Relaxed crystal structures

Ag4HgGe2S7 (Cc), relaxed in r2SCAN:
{"group": "Cc", "cell": {"a": 17.621, "b": 6.818, "c": 10.585, "beta": 92.79}, "sites": [["Ag", "4a", 0, 0.1067, 0], ["Ag", "4a", 0.0644, 0.2815, 0.3645], ["Ag", "4a", 0.2144, 0.3136, 0.0716], ["Ag", "4a", 0.2775, 0.1711, 0.4555], ["Hg", "4a", 0.4293, 0.1648, 0.186], ["Ge", "4a", 0.1385, 0.179, 0.7119], ["Ge", "4a", 0.3487, 0.3291, 0.7844], ["S", "4a", 0.0495, 0.3299, 0.8215], ["S", "4a", 0.1074, 0.1254, 0.1683], ["S", "4a", 0.1638, 0.3384, 0.5404], ["S", "4a", 0.2439, 0.1703, 0.8556], ["S", "4a", 0.3147, 0.3594, 0.2522], ["S", "4a", 0.3902, 0.1855, 0.6122], ["S", "4a", 0.4342, 0.2882, 0.9418]]}

Ag4CdSi2S7 (Cc), relaxed in r2SCAN:
{"group": "Cc", "cell": {"a": 17.225, "b": 6.71, "c": 10.563, "beta": 93.31}, "sites": [["Ag", "4a", 0, 0.104, 0], ["Ag", "4a", 0.0677, 0.2865, 0.362], ["Ag", "4a", 0.2192, 0.3029, 0.077], ["Ag", "4a", 0.2707, 0.1685, 0.46], ["Cd", "4a", 0.4264, 0.1656, 0.1718], ["Si", "4a", 0.1364, 0.1858, 0.7156], ["Si", "4a", 0.346, 0.3279, 0.7882], ["S", "4a", 0.0478, 0.3241, 0.8185], ["S", "4a", 0.109, 0.1119, 0.1715], ["S", "4a", 0.1594, 0.3475, 0.5534], ["S", "4a", 0.2418, 0.1769, 0.8525], ["S", "4a", 0.3175, 0.3657, 0.2632], ["S", "4a", 0.3863, 0.1953, 0.6217], ["S", "4a", 0.4314, 0.2798, 0.938]]}

Ag4HgSi2S7 (Cc), relaxed in r2SCAN:
{"group": "Cc", "cell": {"a": 17.297, "b": 6.696, "c": 10.551, "beta": 92.39}, "sites": [["Ag", "4a", 0, 0.0955, 0], ["Ag", "4a", 0.0646, 0.2735, 0.3651], ["Ag", "4a", 0.2175, 0.3044, 0.0667], ["Ag", "4a", 0.2759, 0.1707, 0.4534], ["Hg", "4a", 0.4316, 0.1595, 0.1911], ["Si", "4a", 0.1396, 0.1823, 0.7101], ["Si", "4a", 0.3483, 0.328, 0.7814], ["S", "4a", 0.0546, 0.3259, 0.8216], ["S", "4a", 0.1091, 0.1144, 0.1686], ["S", "4a", 0.1617, 0.3414, 0.5456], ["S", "4a", 0.2437, 0.1737, 0.8443], ["S", "4a", 0.316, 0.3676, 0.251], ["S", "4a", 0.389, 0.1911, 0.6142], ["S", "4a", 0.4277, 0.2798, 0.935]]}

HgAu4Ge2S7 (Cc), relaxed in r2SCAN:
{"group": "Cc", "cell": {"a": 17.797, "b": 6.874, "c": 10.689, "beta": 97.34}, "sites": [["Au", "4a", 0, 0.0275, 0], ["Au", "4a", 0.1025, 0.2371, 0.3431], ["Au", "4a", 0.2561, 0.2823, 0.0429], ["Au", "4a", 0.2452, 0.2789, 0.5049], ["Hg", "4a", 0.419, 0.1644, 0.1356], ["Ge", "4a", 0.1178, 0.1981, 0.7044], ["Ge", "4a", 0.3344, 0.3396, 0.7614], ["S", "4a", 0.0291, 0.3177, 0.808], ["S", "4a", 0.1067, 0.1134, 0.1428], ["S", "4a", 0.1241, 0.3965, 0.5392], ["S", "4a", 0.2355, 0.172, 0.8352], ["S", "4a", 0.3075, 0.3425, 0.2513], ["S", "4a", 0.37, 0.2087, 0.5867], ["S", "4a", 0.4334, 0.2633, 0.9027]]}

Ag4CdGe2S7 (Cc), relaxed in r2SCANh:
{"group": "Cc", "cell": {"a": 17.539, "b": 6.841, "c": 10.596, "beta": 93.48}, "sites": [["Ag", "4a", 0, 0.1192, 0], ["Ag", "4a", 0.0678, 0.3007, 0.3548], ["Ag", "4a", 0.2174, 0.3156, 0.0752], ["Ag", "4a", 0.2755, 0.1715, 0.4532], ["Cd", "4a", 0.4276, 0.17, 0.1655], ["Ge", "4a", 0.1383, 0.1801, 0.7112], ["Ge", "4a", 0.3488, 0.328, 0.7854], ["S", "4a", 0.0464, 0.3238, 0.8135], ["S", "4a", 0.1099, 0.1237, 0.1668], ["S", "4a", 0.1638, 0.3409, 0.542], ["S", "4a", 0.2444, 0.1738, 0.8568], ["S", "4a", 0.3191, 0.3602, 0.2556], ["S", "4a", 0.3892, 0.1844, 0.6148], ["S", "4a", 0.4393, 0.2924, 0.9385]]}
